Relaxed structures: I4/mmm In(001) on Cmc21 WP2(010)

3 cells of In(001) on 2 of WP2(010), with [100] along [100]; the film is strained by +0.2% and −4.1% in the plane and +4.4% along its normal. The learned potential PET-MAD placed the film on the substrate, for up to three pairs of terminations. DFT then relaxed up to 6 Å on each side of the interface, with the rest of the substrate held and the rest of the film rigid, and the same atoms of each slab alone.

The interface (In15P24W12), relaxed in r2SCAN+rVV10:
51
Lattice="3.1716 0 0 0 9.9445 0 0 0 40.96" pbc="T T F"
P 1.59 3.789 6.734
P 1.59 8.761 6.734
P 1.59 0.565 8.102
W 0.004 2.5 8.143
P 1.59 5.537 8.102
W 0.004 7.472 8.143
P 1.59 3.082 9.878
P 1.59 8.055 9.878
W 0.003 -0.001 10.04
W 0.003 4.971 10.04
P 1.588 1.459 11.276
P 1.588 6.431 11.276
P 0 3.981 12.368
P 0 8.953 12.368
W 1.586 2.482 13.566
W 1.586 7.455 13.566
P 0 0.583 13.831
P 0 5.555 13.831
P 0 3.069 15.381
P 0 8.041 15.381
W 1.586 4.968 15.646
W 1.586 9.941 15.646
P 0 1.495 16.844
P 0 6.467 16.844
P 1.585 3.951 17.931
P 1.585 8.92 17.933
W 3.17 2.472 19.159
W 3.171 7.446 19.165
P 1.585 0.577 19.363
P 1.585 5.551 19.363
P 1.585 3.05 21.023
P 1.585 8.02 21.04
W 3.17 4.944 21.134
W 3.17 9.92 21.137
P 1.584 1.362 22.403
P 1.584 6.32 22.407
In 3.169 3.967 23.845
In 3.169 9.021 23.872
In 1.584 6.707 25.145
In 1.584 1.557 25.214
In 1.582 4.192 26.776
In 1.577 9.104 27.136
In 3.164 0.82 29.562
In 3.164 4.135 29.562
In 3.164 7.45 29.562
In 1.578 2.469 31.98
In 1.578 5.784 31.98
In 1.578 9.099 31.98
In 3.163 0.815 34.407
In 3.163 4.13 34.407
In 3.163 7.445 34.407

The strained slab of I4/mmm In(001) alone (In15), relaxed in r2SCAN+rVV10:
15
Lattice="3.1716 0 0 0 9.9445 0 0 0 23.04" pbc="T T F"
In 3.154 0.773 6.496
In 3.154 4.088 6.496
In 3.154 7.402 6.496
In 1.569 2.431 9.018
In 1.569 5.746 9.018
In 1.569 9.061 9.018
In 3.156 0.775 11.519
In 3.156 4.09 11.519
In 3.156 7.405 11.519
In 1.569 2.424 13.937
In 1.569 5.739 13.937
In 1.569 9.054 13.937
In 3.155 0.77 16.364
In 3.155 4.085 16.364
In 3.155 7.4 16.364
